Relaxed structures: Fm-3m Pt(100) on Cmcm AgCuS(010)

4 cells of Pt(100) on 1 of AgCuS(010), with [001] along [100]; the film is strained by +3.1% and +0.0% in the plane and −2.3% along its normal. The learned potential PET-MAD placed the film on the substrate, for up to three pairs of terminations. DFT then relaxed up to 6 Å on each side of the interface, with the rest of the substrate held and the rest of the film rigid, and the same atoms of each slab alone.

The interface (Ag14Cu14Pt24S14), relaxed in r2SCAN+rVV10:
66
Lattice="3.9339 0 0 0 8.1124 0 0 0 48" pbc="T T F"
S 0.013 6.081 7.217
Cu 1.98 6.078 8.274
Ag 0.013 4.114 8.638
Ag 0.008 8.044 8.642
Cu 1.973 2.011 9.169
S 0.005 2.028 9.924
S 1.974 6.084 10.619
Cu 0.008 6.078 11.699
Ag 1.974 4.082 12.021
Ag 1.966 8.078 12.035
Cu 3.933 2.024 12.247
S 1.967 2.028 13.34
S 0 6.084 13.976
Cu 1.967 6.084 15.062
Ag 0 0 15.338
Ag 0 4.056 15.338
Cu 1.967 2.028 15.614
S 0 2.028 16.699
S 1.967 6.084 17.336
Cu 0 6.084 18.421
Ag 1.967 0 18.697
Ag 1.967 4.056 18.697
Cu 0 2.028 18.973
S 1.967 2.028 20.058
S 0 6.084 20.695
Cu 1.967 6.084 21.78
Ag 0 0 22.056
Ag 0 4.056 22.056
Cu 1.967 2.028 22.332
S 0 2.028 23.417
S 1.967 6.084 24.054
Cu 0.025 6.136 25.194
Ag 1.965 4.144 25.494
Ag 1.938 8.073 25.56
Cu 0.013 2.06 25.667
S 1.981 2.098 26.757
S 3.616 6.817 27.345
Ag 1.674 5.381 28.183
Cu 2.51 2.763 28.803
Ag 1.426 0.381 29.134
S 0.455 3.609 29.481
Cu 3.445 6.726 29.573
Pt 1.472 2.473 31.19
Pt 3.405 4.714 31.22
Pt 3.419 0.561 31.269
Pt 1.455 6.662 31.297
Pt 1.443 0.603 33.19
Pt 3.408 2.623 33.158
Pt 1.467 4.603 33.16
Pt 3.422 6.644 33.205
Pt 3.413 0.586 35.076
Pt 1.445 2.605 35.086
Pt 3.419 4.643 35.084
Pt 1.45 6.663 35.081
Pt 1.449 0.581 36.97
Pt 3.416 2.609 36.97
Pt 1.449 4.637 36.97
Pt 3.416 6.665 36.97
Pt 3.419 0.58 38.885
Pt 1.452 2.608 38.885
Pt 3.419 4.636 38.885
Pt 1.452 6.664 38.885
Pt 1.452 0.58 40.752
Pt 3.419 2.608 40.752
Pt 1.452 4.636 40.752
Pt 3.419 6.665 40.752

The strained slab of Fm-3m Pt(100) alone (Pt24), relaxed in r2SCAN+rVV10:
24
Lattice="3.9339 0 0 0 8.1124 0 0 0 23.04" pbc="T T F"
Pt 3.404 0.598 6.842
Pt 1.438 2.626 6.841
Pt 3.405 4.654 6.841
Pt 1.438 6.683 6.842
Pt 1.437 0.598 8.684
Pt 3.405 2.626 8.684
Pt 1.438 4.654 8.684
Pt 3.404 6.682 8.684
Pt 3.404 0.598 10.571
Pt 1.437 2.626 10.571
Pt 3.404 4.654 10.571
Pt 1.437 6.683 10.571
Pt 1.437 0.598 12.476
Pt 3.404 2.626 12.476
Pt 1.437 4.654 12.476
Pt 3.404 6.682 12.476
Pt 3.406 0.597 14.391
Pt 1.439 2.625 14.391
Pt 3.406 4.653 14.391
Pt 1.439 6.681 14.391
Pt 1.44 0.597 16.258
Pt 3.407 2.625 16.258
Pt 1.44 4.654 16.258
Pt 3.407 6.682 16.258
